Relaxed crystal structures

GdFe2B2 (I4/mmm), relaxed in r2SCAN:
{"group": "I4/mmm", "cell": {"a": 3.467, "c": 10.222}, "sites": [["Gd", "2a", 0, 0, 0], ["Fe", "4d", 0, 0.5, 0.25], ["B", "4e", 0, 0, 0.3593]]}

ScFe2Ge2 (I4/mmm), relaxed in r2SCAN:
{"group": "I4/mmm", "cell": {"a": 3.767, "c": 10.937}, "sites": [["Sc", "2a", 0, 0, 0], ["Fe", "4d", 0, 0.5, 0.25], ["Ge", "4e", 0, 0, 0.3905]]}

MgFe2Ge2 (I4/mmm), relaxed in r2SCAN:
{"group": "I4/mmm", "cell": {"a": 3.747, "c": 10.99}, "sites": [["Mg", "2a", 0, 0, 0], ["Fe", "4d", 0, 0.5, 0.25], ["Ge", "4e", 0, 0, 0.39]]}

CaFe2Ge2 (C2/m), relaxed in r2SCAN:
{"group": "C2/m", "cell": {"a": 11.487, "b": 3.959, "c": 3.978, "beta": 108.51}, "sites": [["Ca", "2a", 0, 0, 0], ["Fe", "4i", 0.2499, 0, 0.7806], ["Ge", "4i", 0.3809, 0, 0.4004]]}

LuFe2Ga2 (I4/mmm), relaxed in r2SCAN:
{"group": "I4/mmm", "cell": {"a": 3.755, "c": 11.383}, "sites": [["Lu", "2a", 0, 0, 0], ["Fe", "4d", 0, 0.5, 0.25], ["Ga", "4e", 0, 0, 0.3898]]}

HfFe2Ge2 (I4/mmm), relaxed in r2SCAN:
{"group": "I4/mmm", "cell": {"a": 3.711, "c": 11.002}, "sites": [["Hf", "2a", 0, 0, 0], ["Fe", "4d", 0, 0.5, 0.25], ["Ge", "4e", 0, 0, 0.3917]]}

TiFe2Ge2 (I4/mmm), relaxed in r2SCAN:
{"group": "I4/mmm", "cell": {"a": 3.611, "c": 11.152}, "sites": [["Ti", "2a", 0, 0, 0], ["Fe", "4d", 0, 0.5, 0.25], ["Ge", "4e", 0, 0, 0.394]]}

ScFe2Ge2 (I4/mmm), relaxed in PBE:
{"group": "I4/mmm", "cell": {"a": 3.844, "c": 10.354}, "sites": [["Sc", "2a", 0, 0, 0], ["Fe", "4d", 0, 0.5, 0.25], ["Ge", "4e", 0, 0, 0.3811]]}
